Relaxed structures: PtSi on amorphous HfO2

The learned potential PET-MAD made the oxide and the electrode by melting and quenching. DFT then relaxed the atoms toward forces of 0.1 eV/Å.

A periodic stack of oxide and electrode (Hf42O84Pt42Si41), relaxed in r2SCAN:
209
Lattice="10.5 0 0 0 10.5 0 0 0 27.4447" pbc="T T T"
O 9.022 3.017 0.101
Hf 4.114 5.684 0.202
Hf 5.515 0.062 0.264
O 1.404 2.067 0.716
O 7.133 9.089 0.825
Hf 7.068 6.94 0.969
O 0.427 7.692 1.141
O 9.188 0.721 1.525
O 0.809 4.54 1.472
O 3.58 4.168 1.567
O 5.669 5.655 1.6
O 4.736 9.369 1.75
O 3.233 6.734 1.776
Hf 0.019 9.591 1.87
O 6.164 1.001 2.037
O 1.961 9.746 1.953
O 8.878 6.425 2.152
Hf 2.101 3.119 2.356
Hf 0.379 6.157 2.497
Hf 6.885 9.544 2.841
O 6.748 7.552 2.936
Hf 3.279 8.559 2.865
O 8.927 8.909 3.126
Hf 4.33 5.328 3.236
O 3.037 1.532 3.269
Hf 9.186 1.783 3.288
O 5.459 3.55 3.546
Hf 5.026 1.575 3.558
O 0.472 2.806 3.59
O 0.09 0.127 3.69
O 1.491 7.392 3.706
O 2.634 4.464 3.998
O 8.163 3.289 4.079
Hf 8.474 7.056 4.09
O 7.868 0.476 4.158
O 4.347 7.224 4.168
O 5.322 10.136 4.202
O 9.961 5.539 4.276
O 2.543 9.543 4.705
Hf 1.647 0.948 4.862
O 7.157 5.832 5.015
Hf 6.502 3.799 5.335
O 9.961 8.086 5.293
O 7.282 8.639 5.283
Hf 9.282 9.986 5.282
O 9.966 1.655 5.433
Hf 9.87 3.774 5.412
O 4.782 5.064 5.413
O 5.863 1.808 5.468
Hf 1.461 8.041 5.624
Hf 5.654 6.997 5.735
O 2.77 2.219 5.83
Hf 6.194 10.339 6.061
Hf 2.872 4.173 6.155
O 0.93 4.175 6.431
O 0.806 10.155 6.405
O 2.514 6.426 6.47
O 4.927 8.792 6.561
O 8.214 3.831 6.662
O 8.101 0.168 6.866
Pt 5 3.821 8.132
Si 7.386 3.996 8.139
Si 2.018 6.448 8.115
Si 1.108 10.093 8.103
Si 5.015 8.443 8.253
Pt 6.305 6.344 8.378
Si 8.59 6.945 8.355
Pt 0.206 7.834 8.371
Si 8.083 0.34 8.537
Si 4.382 1.685 8.699
Pt 2.795 8.494 9.095
Pt 5.927 10.418 9.197
Pt 2.456 4.509 9.332
Pt 2.378 0.967 9.488
Pt 9.938 10.207 9.708
Pt 7.737 2.374 9.792
Pt 8.633 5.065 9.826
Si 4.484 5.524 9.83
Pt 5.077 7.786 10.597
Si 0.378 4.841 10.667
Pt 9.144 7.617 10.805
Si 1.057 8.425 10.825
Si 7.275 9.068 10.797
Si 7.064 6.455 11.062
Si 9.512 1.523 11.222
Si 2.403 2.719 11.19
Pt 4.455 1.397 11.384
Si 6.163 3.022 11.496
Pt 7.165 0.643 11.96
Pt 4.074 4.573 12.022
Pt 3.132 9.179 12.051
Pt 0.506 10.284 12.29
Pt 0.317 3.1 12.439
Pt 0.752 6.577 12.489
Si 3.236 6.863 12.512
Pt 6.88 4.885 12.79
Si 5.25 10.098 12.912
Si 9.684 8.411 12.962
Si 1.99 4.678 13.363
Si 8.982 0.406 13.492
Pt 2.517 1.63 13.5
Si 8.951 4.09 13.461
Pt 5.363 2.787 13.934
Pt 7.597 8.933 13.913
Pt 4.736 8.023 14.024
Si 2.006 9.915 14.052
Pt 8.959 6.285 14.42
Si 6.598 6.651 14.494
Si 4.271 4.677 14.719
Pt 9.489 2.176 14.977
Si 0.768 6.874 15.031
Pt 5.799 0.031 15.265
Si 1.328 2.588 15.279
Si 3.933 1.58 15.385
Si 7.018 2.065 15.399
Pt 1.89 4.835 15.791
Si 9.71 4.595 15.999
Pt 1.493 8.909 16.092
Si 10.134 0.056 16.203
Pt 9.198 8.476 16.245
Pt 5.078 6.245 16.291
Si 3.794 8.281 16.258
Si 7.15 9.43 16.83
Pt 7.969 3.184 17.188
Pt 3.823 10.41 17.247
Pt 2.703 2.392 17.257
Si 6.643 5.107 17.692
Pt 0.003 1.706 17.771
Si 3.53 4.617 17.806
Pt 2.609 6.718 17.909
Pt 7.152 7.434 18.069
Si 1.674 0.131 18.155
Pt 6.426 0.703 18.223
Pt 5.311 3.232 18.158
Pt 9.109 5.522 18.197
Pt 1.107 4.22 18.454
Si 9.45 7.923 18.519
Si 3.53 8.656 18.902
Si 8.519 1.293 18.96
Si 5.905 9.076 19.17
Pt 1.076 8.633 19.278
Si 9.49 3.465 19.363
Si 0.665 6.266 19.42
O 8.814 0.41 20.436
Hf 4.707 3.329 20.664
O 6.384 9.194 20.795
O 0.599 5.769 21.057
O 3.277 4.685 21.219
O 6.282 2.339 21.296
Hf 1.557 3.553 21.259
O 7.842 6.718 21.329
Hf 0.083 10.441 21.421
Hf 6.993 0.515 21.479
O 3.264 2.131 21.512
O 4.925 7.206 21.511
O 0.4 1.925 21.691
O 2.02 10.065 21.974
O 5.759 4.557 22.082
Hf 9.455 6.099 22.216
O 10.257 8.479 22.304
Hf 6.61 7.801 22.384
O 8.972 4.155 22.682
Hf 4.279 5.823 22.683
O 5.421 0.443 22.944
O 7.979 1.628 22.934
Hf 3.457 0.554 23.005
Hf 1.723 8.303 23.036
Hf 7.093 3.485 23.093
O 7.533 9.583 23.148
O 1.214 3.726 23.238
O 2.506 6.52 23.308
O 10.134 0.289 23.437
Hf 10.047 2.37 23.768
O 8.272 7.129 23.813
O 3.444 9.136 23.818
O 0.112 6.286 23.907
O 5.366 7.108 24.033
O 3.712 4.408 24.231
Hf 9.335 8.928 24.247
O 5.871 2.514 24.613
Hf 6.875 0.627 24.657
Hf 1.706 5.139 24.69
O 0.904 8.783 24.737
O 2.916 1.35 24.753
O 7.439 4.654 24.765
O 8.403 2.206 25.163
O 10.205 4.077 25.181
Hf 9.08 5.932 25.392
Hf 4.368 8.165 25.463
Hf 4.073 2.968 25.572
O 8.431 10.161 25.558
O 5.556 9.836 25.723
O 0.367 1.712 25.824
O 9.503 7.811 26.032
O 2.905 6.689 26.085
O 2.361 3.869 26.303
Hf 7.262 3.568 26.442
O 0.536 5.833 26.498
Hf 1.032 7.891 26.649
O 2.772 9.242 26.582
Hf 2.047 0.644 26.69
O 5.27 4.076 26.781
Hf 9.149 1.001 26.9
O 6.926 1.364 26.874
O 5.398 7.183 27.001
Hf 0.426 3.661 27.086
O 7.927 5.512 27.093
O 3.959 1.323 27.15
O 0.267 10.019 27.253

A periodic stack of oxide and electrode (Hf42O84Pt42Si41), relaxed in r2SCAN:
209
Lattice="10.5 0 0 0 10.5 0 0 0 26.977" pbc="T T T"
Hf 3.153 10.322 0.009
O 9.663 7.926 0.053
Hf 5.691 3.009 0.169
O 1.14 0.402 0.336
O 5.137 0.887 0.439
Hf 7.075 0.027 0.54
O 7.036 8.514 0.56
O 7.454 2.083 0.67
Hf 2.788 7.159 0.663
O 4.184 8.655 0.802
O 1.409 5.512 0.924
O 9.061 0.036 1.222
O 4.134 2.952 1.41
Hf 10.498 1.563 1.707
O 4.364 6.273 1.678
O 7.226 6.459 1.77
O 9.582 3.55 1.898
O 6.262 4.053 1.872
Hf 10.107 8.727 1.887
Hf 5.708 7.9 1.977
O 1.599 8.241 1.971
O 3.106 0.149 2.085
O 6.19 10.018 2.459
O 9.883 6.582 2.639
Hf 4.401 4.509 2.735
Hf 4.649 1.231 2.764
Hf 7.792 3.192 2.838
Hf 0.39 4.848 2.759
O 0.496 10.463 2.963
O 8.581 8.728 3.257
O 0.926 2.651 3.425
O 2.465 5.179 3.429
O 8.996 1.548 3.464
O 6.508 1.736 3.616
Hf 8.045 6.681 3.64
Hf 2.286 9.516 3.624
O 3.664 2.716 3.729
O 6.203 7.682 3.933
Hf 7.685 10.459 3.99
O 8.402 4.666 4.104
O 3.504 7.875 4.059
O 5.418 4.7 4.41
O 4.13 0.014 4.546
O 0.793 8.173 4.593
Hf 0.111 1.345 4.909
O 0.541 4.936 4.861
Hf 2.413 3.611 5.011
Hf 2.085 6.684 5.15
O 1.695 0.038 5.268
O 9.335 10.293 5.334
O 8.805 6.883 5.539
Hf 4.949 8.413 5.551
O 6.796 9.719 5.67
O 1.555 2.235 6.094
O 3.12 5.193 6.08
Hf 9.927 8.52 6.106
O 4.088 2.799 6.191
O 9.473 2.775 6.212
Hf 9.402 5.001 6.247
Hf 3.318 0.961 6.282
Hf 5.158 4.692 6.354
O 5.375 6.717 6.381
O 2.967 8.075 6.437
O 0.574 6.552 6.7
O 7.269 4.691 6.79
Si 6.954 9.768 7.425
Si 9.752 2.493 7.886
Si 2.79 8.731 8.002
Pt 4.752 10.077 8.04
Si 0.664 6.732 8.379
Si 7.17 4.973 8.483
Pt 8.338 8.219 8.535
Pt 0.426 9.11 8.469
Pt 8.862 0.48 8.627
Pt 0.936 3.873 8.644
Pt 5.882 7.021 8.66
Pt 2.335 0.493 9.179
Si 6.555 1.115 9.232
Pt 5.332 3.303 9.15
Pt 9.29 5.623 9.186
Si 3.022 2.7 9.398
Pt 2.638 6.968 9.549
Si 4.384 5.402 9.628
Pt 8.08 3.014 9.673
Si 0.231 0.377 10.324
Si 10.296 3.828 10.72
Si 9.315 7.844 10.737
Si 5.877 7.522 10.939
Pt 6.066 10.04 10.885
Si 3.916 0.434 10.991
Pt 2.263 4.394 10.991
Pt 0.925 8.721 11.322
Si 6.167 3.567 11.54
Pt 0.065 6.021 11.726
Pt 3.848 8.526 11.709
Pt 9.772 1.84 11.951
Pt 4.809 5.552 11.995
Si 2.416 6.658 12.056
Pt 4.081 2.609 12.349
Pt 8.372 4.319 12.295
Pt 7.638 8.287 12.363
Si 7.623 0.354 12.547
Si 1.622 2.667 12.59
Pt 2.502 0.366 12.992
Si 6.946 6.08 13.015
Pt 9.822 9.886 13.311
Pt 6.727 2.379 13.629
Si 1.731 8.612 13.65
Si 9.503 5.963 13.797
Si 3.612 4.53 14.091
Si 9.064 2.999 14.186
Pt 1.61 6.037 14.2
Si 0.481 1.177 14.257
Si 4.392 1.314 14.406
Pt 3.829 9.2 14.79
Pt 6.362 10.312 14.819
Pt 5.434 5.876 14.901
Si 1.452 3.504 14.975
Pt 7.909 7.077 15.174
Si 8.588 9.364 15.202
Pt 0.148 8.106 15.414
Si 3.386 6.932 15.472
Si 5.728 3.651 15.697
Pt 10.038 4.783 15.727
Si 5.814 8.192 15.81
Pt 3.544 2.914 16.135
Pt 7.949 2.765 16.266
Si 1.944 9.391 16.257
Pt 1.446 1.195 16.44
Si 7.493 0.56 16.807
Si 9.872 1.825 17.336
Pt 9.741 10.029 17.383
Pt 6.615 4.91 17.553
Pt 2.312 7.198 17.553
Si 8.896 4.245 17.83
Si 2.953 4.67 17.93
Si 0.471 5.754 17.854
Si 4.35 1.627 18.014
Pt 0.857 3.521 18.091
Pt 6.541 7.498 18.06
Pt 5.786 10.184 18.115
Pt 3.104 10.024 18.388
Si 4.263 7.911 18.621
Si 8.103 9.116 18.7
Pt 10.169 7.686 18.852
Si 4.986 4.045 19.03
Si 8.236 6.25 19.167
Si 0.978 9.633 19.162
O 9.546 1.79 20.252
O 4.415 7.319 20.277
O 7.87 9.615 20.325
Hf 9.357 3.845 20.505
O 5.214 4.419 20.721
O 8.107 5.639 20.75
Hf 6.04 8.59 20.748
Hf 4.274 0.898 20.822
O 0.718 10.015 20.823
O 6.127 1.738 20.937
O 2.487 1.599 20.991
Hf 7.983 0.956 21.236
Hf 0.706 1.511 21.718
O 7.952 3.12 21.721
O 2.508 4.642 21.653
Hf 3.957 5.865 21.746
O 10.342 6.321 21.736
O 4.756 9.675 21.738
O 0.304 3.515 21.794
Hf 0.64 8.215 21.844
Hf 6.025 3.298 22.376
O 6.8 7.728 22.359
O 2.249 6.991 22.474
O 9.403 0.882 22.679
Hf 8.469 6.51 22.735
O 4.466 1.957 22.763
Hf 1.032 5.143 22.883
O 9.504 8.344 22.928
O 7.071 10.385 22.934
O 4.466 4.49 23.281
O 6.936 5.104 23.51
O 4.563 7.069 23.462
O 1.485 1.637 23.593
O 9.524 4.907 23.633
O 1.307 8.998 23.659
Hf 5.96 8.883 24.08
O 6.961 2.502 24.236
Hf 3.283 2.701 24.178
Hf 8.226 0.826 24.33
Hf 2.846 7.858 24.41
O 1.738 4.052 24.56
O 0.928 6.548 24.831
O 8.58 7.186 24.793
O 4.191 9.356 24.827
Hf 8.222 4.049 24.853
Hf 5.186 5.558 24.91
O 9.442 2.421 25.047
Hf 10.265 8.313 25.006
O 9.864 10.338 25.226
O 6.205 7.3 25.436
Hf 0.706 1.389 25.497
O 6.998 10.148 25.493
O 2.882 1.335 25.64
O 4.507 3.603 25.6
O 3.483 6.365 25.823
Hf 0.687 4.78 26.199
O 6.718 4.835 26.197
O 2.052 8.606 26.242
O 9.259 5.097 26.375
Hf 7.825 6.785 26.685
O 0.671 2.858 26.963

A periodic stack of oxide and electrode (Hf42O84Pt42Si41), relaxed in r2SCAN:
209
Lattice="10.5 0 0 0 10.5 0 0 0 26.879" pbc="T T T"
O 0.714 0.45 0.08
Hf 0.803 4.595 0.242
O 7.584 3.284 0.555
Hf 10.456 7.98 0.738
Hf 5.848 9.773 0.728
O 9.477 6.104 0.79
O 6.901 5.738 1.084
O 4.628 3.122 1.167
O 1.475 6.481 1.166
O 7.025 8.194 1.159
O 10.05 3.317 1.293
O 2.212 9.026 1.25
O 4.171 6.523 1.391
O 3.876 0.607 1.551
Hf 10.096 1.165 1.597
O 2.291 4.13 1.645
Hf 6.344 2.133 1.72
O 9.654 9.491 1.847
Hf 8.418 4.62 1.983
O 7.129 0.213 2.127
O 4.897 8.866 2.326
O 1.37 1.254 2.444
Hf 5.928 7.006 2.474
Hf 3.237 2.547 2.743
Hf 2.847 5.806 2.871
O 7.865 2.866 3.035
Hf 3.16 9.638 3.102
O 5.211 1.929 3.397
O 2.452 7.77 3.46
Hf 8.272 9.649 3.499
O 9.577 0.852 3.632
O 6.937 5.39 3.591
O 4.002 4.242 3.663
O 9.479 5.184 3.699
O 7.215 7.951 3.834
O 4.662 6.616 4.133
O 3.141 1.005 4.216
O 1.616 3.103 4.195
O 1.487 5.771 4.379
O 9.6 8.145 4.427
O 1.387 9.711 4.518
Hf 0.991 1.191 4.591
Hf 8.386 6.493 4.808
O 7.256 0.425 4.896
Hf 8.174 2.243 4.915
O 4.53 9.506 4.941
Hf 5.462 4.7 4.97
Hf 1.104 7.744 4.983
Hf 5.041 1.099 5.196
Hf 0.377 4.3 5.309
O 6.341 2.919 5.452
O 10.112 2.333 5.59
Hf 4.484 7.757 5.896
O 8.523 4.218 6.01
O 6.643 6.415 6.047
O 10.193 6.319 6.214
O 2.575 7.777 6.349
O 4.031 2.357 6.37
O 4.261 5.303 6.442
O 1.478 4.178 6.926
Hf 3.307 3.833 7.437
Si 8.226 4.258 7.696
Si 6.981 6.76 7.707
Si 9.549 6.275 7.804
Si 1.755 0.73 7.991
Si 7.514 0.014 8.236
Pt 5.694 8.71 8.207
Pt 2.94 9.131 8.213
Pt 8.577 8.397 8.341
Pt 9.896 0.392 8.916
Pt 7.626 2.276 8.973
Pt 6.316 4.894 9.011
Si 0.823 8.992 9.244
Si 4.769 6.767 9.319
Pt 10.01 4.05 9.415
Pt 3.002 2.138 9.646
Pt 0.005 6.885 9.813
Si 3.837 10.457 9.797
Si 5.382 2.8 9.888
Si 0.647 2.093 10.029
Pt 3.682 4.815 10.109
Pt 6.19 0.071 10.296
Si 1.406 5.106 10.491
Si 6.96 6.063 11.173
Si 9.993 10.439 11.251
Pt 8.365 7.938 11.368
Pt 1.042 8.692 11.639
Pt 7.08 3.735 11.714
Si 9.479 3.664 11.7
Pt 4.691 6.916 11.684
Si 7.543 1.378 11.767
Si 6.168 8.735 11.859
Pt 2.822 0.341 12.051
Pt 4.369 2.893 12.137
Si 5.123 0.6 12.449
Si 10.314 6.77 12.412
Pt 0.447 1.888 12.451
Si 3.334 8.625 12.53
Si 3.406 5.036 12.651
Pt 0.901 4.657 12.923
Pt 8.881 0.221 13.365
Pt 8.668 5.209 13.422
Si 2.441 2.732 13.456
Si 7.951 8.489 13.725
Pt 2.24 6.9 13.832
Si 1.042 10.414 13.833
Pt 6.473 1.967 13.851
Pt 5.836 9.643 14.205
Si 6.565 4.357 14.329
Pt 10.371 8.341 14.286
Pt 3.143 9.365 14.849
Pt 4.495 5.581 14.998
Pt 7.045 6.782 15.162
Si 1.888 4.883 15.341
Pt 0.931 1.718 15.397
Si 9.364 6.484 15.481
Pt 3.43 3.08 15.607
Pt 10.085 4.266 15.573
Si 9.138 1.29 15.681
Si 4.991 7.911 15.926
Pt 8.122 9.638 15.895
Si 6.342 0.774 15.974
Si 3.468 0.812 16.138
Si 1.742 7.886 16.101
Pt 7.441 2.919 16.262
Si 5.44 4.419 16.893
Pt 10.123 8.046 17.189
Pt 2.908 6.146 17.384
Pt 1.843 9.996 17.464
Si 7.348 7.452 17.571
Si 0.66 1.636 17.789
Pt 5.035 1.951 17.798
Si 9.304 3.62 17.831
Pt 1.256 3.919 17.807
Pt 7.533 5.175 17.771
Pt 8.821 1.339 18.221
Si 0.658 6.21 18.172
Pt 5.408 8.843 18.173
Si 3.575 3.972 18.455
Si 3.24 8.174 18.486
Si 3.785 0.158 18.739
Pt 8.019 9.274 18.806
Si 10.261 9.958 18.777
Si 6.435 0.401 19.227
O 0.506 6.314 19.837
O 3.858 4.213 20.194
O 2.957 8.016 20.203
Hf 7.517 4.868 20.423
O 6.074 6.311 20.449
O 0.34 9.794 20.369
Hf 4.541 2.309 20.708
O 0.844 2.505 20.684
O 6.56 3.23 20.812
O 5.945 0.619 20.907
Hf 0.733 4.447 20.887
Hf 4.129 6.279 21.103
Hf 0.618 7.832 21.223
O 9.121 7.818 21.238
O 9.3 4.579 21.371
Hf 3.75 9.718 21.397
O 3.052 1.181 21.632
Hf 7.211 7.802 21.586
Hf 0.43 0.959 21.714
O 2.19 5.912 21.716
O 9.018 1.325 21.959
O 4.915 8.069 22.061
O 1.9 9.317 22.236
Hf 7.141 1.831 22.335
O 7.433 5.957 22.467
O 5.036 2.339 22.697
O 0.755 4.304 22.904
O 4.53 5.517 22.883
O 0.469 7.255 23.147
O 7.143 8.775 23.336
O 1.198 1.73 23.4
O 4.356 10.197 23.387
O 7.519 3.502 23.506
Hf 3.319 1.579 23.72
Hf 9.42 4.676 23.765
Hf 2.2 5.372 23.894
Hf 6.178 5.102 23.97
O 7.193 0.939 24.147
O 3.113 3.603 24.149
O 10.152 10.066 24.072
Hf 1.321 8.768 24.164
Hf 5.097 8.557 24.293
O 3.118 7.56 24.437
Hf 8.283 9.824 24.846
O 2.127 0.044 24.869
O 9.462 3.02 24.941
O 8.077 5.543 25.048
O 0.452 5.286 25.149
Hf 0.29 1.479 25.214
O 5.776 6.717 25.171
O 5.671 3.733 25.4
Hf 7.447 2.451 25.591
O 3.847 1.565 25.737
O 6.571 9.075 25.75
O 2.878 5.387 26.005
O 8.891 0.887 26.149
O 1.197 8.114 26.053
O 9.05 8.283 26.1
O 1.546 2.872 26.233
Hf 3.787 3.493 26.246
O 4.147 9.074 26.318
Hf 7.495 6.937 26.422
Hf 2.72 0.075 26.847
O 6.275 1.147 26.801
Hf 3.01 7.303 26.777

A periodic stack of oxide and electrode (Hf42O84Pt42Si41), relaxed in r2SCAN:
209
Lattice="10.5 0 0 0 10.5 0 0 0 27.178" pbc="T T T"
O 4.906 0.252 0.011
O 9.127 8.277 0.071
Hf 3.395 1.814 0.201
Hf 3.254 7.143 0.374
Hf 7.408 7.139 0.628
O 1.426 1.264 0.697
O 4.282 5.503 0.984
O 7.342 10.284 0.957
O 9.153 6.013 1.192
O 9.083 2.838 1.263
O 3.15 8.977 1.289
O 1.509 6.336 1.427
O 5.517 7.718 1.444
O 5.218 2.774 1.464
Hf 7.191 1.813 1.649
O 6.803 5.261 1.64
Hf 5.163 9.746 1.703
O 0.676 9.512 1.798
O 2.581 3.595 2.028
Hf 9.186 9.568 2.038
O 3.618 0.878 2.068
Hf 8.677 4.501 2.435
O 7.909 8.022 2.516
Hf 5.244 5.893 2.825
O 6.066 0.604 2.965
O 8.75 0.702 3.012
Hf 2.315 10.036 2.981
Hf 1.797 5.088 3.16
Hf 3.814 2.616 3.294
O 7.43 3.043 3.272
O 3.363 6.476 3.373
O 10.363 4.506 3.516
O 4.319 9.434 3.639
O 5.168 4.227 3.882
O 2.346 1.204 4.134
O 8.013 5.507 4.148
O 9.67 9.017 4.098
O 5.758 7.163 4.356
Hf 7.769 7.624 4.463
O 2.597 3.774 4.572
O 2.022 8.756 4.564
Hf 5.642 0.106 4.919
Hf 3.82 7.722 4.99
Hf 8.97 0.357 5.061
O 4.865 1.982 5.054
Hf 6.54 3.229 5.1
O 1.009 6.225 5.052
O 7.255 9.405 5.17
O 10.39 1.632 5.288
O 7.28 1.401 5.363
Hf 9.652 5.104 5.545
Hf 0.386 8.151 5.623
Hf 1.655 2.316 5.745
O 9.145 7.063 5.842
O 0.692 4.007 6.235
O 4.546 9.288 6.189
O 8.102 3.922 6.311
O 3.634 6.273 6.253
O 10.013 9.733 6.652
Hf 1.994 5.472 7
O 1.4 7.531 7.277
Si 5.113 9.146 7.787
Si 2.651 1.042 7.969
Si 8.22 3.708 8.044
Si 9.908 10.13 8.319
Si 6.575 0.338 8.42
Pt 6.032 2.746 8.504
Pt 2.871 3.375 8.484
Pt 9.714 5.57 8.566
Pt 8.524 1.476 8.756
Pt 4.76 7.062 8.815
Si 1.052 7.419 8.97
Si 7.084 7.65 9.042
Pt 1.58 9.7 9.238
Pt 4.375 0.325 9.448
Pt 0.605 1.781 9.361
Si 0.756 4.109 9.432
Si 4.66 4.642 9.353
Pt 6.995 5.286 9.431
Pt 9.332 8.213 9.605
Pt 2.506 5.8 10.001
Pt 6.947 9.572 10.516
Si 4.744 8.58 10.583
Si 2.655 1.665 10.692
Si 8.78 5.75 11.047
Si 9.84 2.343 11.44
Si 6.401 3.941 11.366
Pt 7.41 1.616 11.517
Si 1.375 9.216 11.507
Pt 3.926 3.742 11.577
Si 5.108 1.619 11.738
Pt 0.402 4.812 11.662
Si 8.274 8.034 11.875
Pt 3.176 7.529 12.139
Pt 3.593 10.276 12.072
Pt 1.044 0.969 12.427
Pt 6.814 6.16 12.508
Pt 8.388 3.877 12.691
Si 0.908 6.895 12.695
Si 1.942 3.167 12.853
Si 4.489 5.696 12.868
Pt 5.699 8.638 12.965
Si 7.699 10.186 13.04
Pt 10.071 8.957 13.107
Pt 9.259 1.324 13.887
Pt 3.96 2.002 13.906
Si 3.601 9.049 14.105
Pt 0.386 3.719 14.501
Si 6.346 6.962 14.791
Pt 1.699 7.634 14.829
Si 8.459 4.391 14.95
Pt 6.706 2.65 15.019
Si 0.263 10.373 15.114
Pt 4.193 5.976 15.173
Si 9.781 7.947 15.288
Pt 6.82 9.344 15.335
Si 4.677 3.747 15.37
Si 5.208 0.555 15.523
Si 1.621 5.394 15.505
Pt 2.589 0.118 15.614
Si 2.176 2.515 15.646
Pt 8.232 6.329 16.089
Si 9.003 1.433 16.228
Pt 9.405 9.624 17
Pt 9.584 3.665 17.087
Pt 3.013 4.201 17.052
Pt 7.042 0.71 17.349
Si 7.274 3.175 17.295
Si 2.648 8.782 17.291
Pt 1.696 6.585 17.647
Pt 4.559 7.35 17.588
Si 6.504 8.728 17.672
Si 6.583 6.129 17.938
Pt 4.523 10.27 17.929
Si 10.005 5.821 18.217
Pt 1.329 0.257 18.258
Pt 5.405 4.121 18.34
Si 0.296 8.335 18.424
Pt 8.411 7.534 18.603
Si 0.022 2.161 18.691
Si 5.619 1.801 18.884
Pt 1.034 4.144 19.198
Si 3.308 3.373 19.401
Si 3.181 0.862 19.484
O 9.38 1.49 19.773
O 0.531 8.431 20.21
O 5.965 1.713 20.605
Hf 0.006 10.318 20.561
O 3.929 3.913 21.04
O 3.519 0.326 21.098
Hf 7.981 2.08 21.136
O 7.61 3.948 21.103
O 3.764 7.663 21.19
Hf 0.057 6.699 21.272
O 6.303 9.262 21.361
O 1.739 5.529 21.48
O 8.501 7.203 21.51
O 8.848 10.274 21.723
Hf 3.792 5.849 21.801
Hf 0.987 3.642 21.945
Hf 4.428 2.143 22.028
Hf 4.507 9.235 22.037
O 9.923 2.417 22.172
O 0.822 0.196 22.358
Hf 7.621 5.475 22.352
O 9.799 5.102 22.458
Hf 7.696 8.712 22.638
O 5.639 5.93 22.709
O 2.483 2.324 22.771
O 0.632 7.679 22.834
O 7.691 1.583 23.096
O 4.388 0.503 23.509
Hf 9.645 0.846 23.531
O 5.346 3.029 23.484
O 3.083 5.996 23.665
O 2.855 9.007 23.714
Hf 2.279 0.44 23.76
O 5.662 8.683 23.751
O 7.66 7.014 23.867
O 1.16 4.14 23.969
O 7.801 4.301 24.071
O 8.701 9.67 24.258
Hf 1.768 7.346 24.399
Hf 9.792 4.611 24.556
Hf 6.852 2.53 24.676
Hf 5.868 6.817 24.813
O 0.611 0.335 24.953
O 10.377 6.486 25.042
O 9.43 2.383 25.072
Hf 2.948 4.29 25.135
O 6.6 0.533 25.297
Hf 4.828 9.865 25.327
O 4.804 5.199 25.416
O 2.916 0.268 25.83
O 4.183 7.9 25.87
O 4.391 2.971 26.069
O 2.218 5.848 26.132
O 6.646 8.429 26.205
Hf 8.034 9.854 26.155
O 1.898 2.966 26.26
O 6.939 5.861 26.351
O 1.436 8.132 26.408
O 10.226 4.467 26.57
O 7.042 2.855 26.756
Hf 10.422 2.459 26.915
Hf 1.081 10.061 26.899
O 9.656 0.346 27.107
Hf 5.659 4.328 27.12
Hf 0.149 6.439 27.087
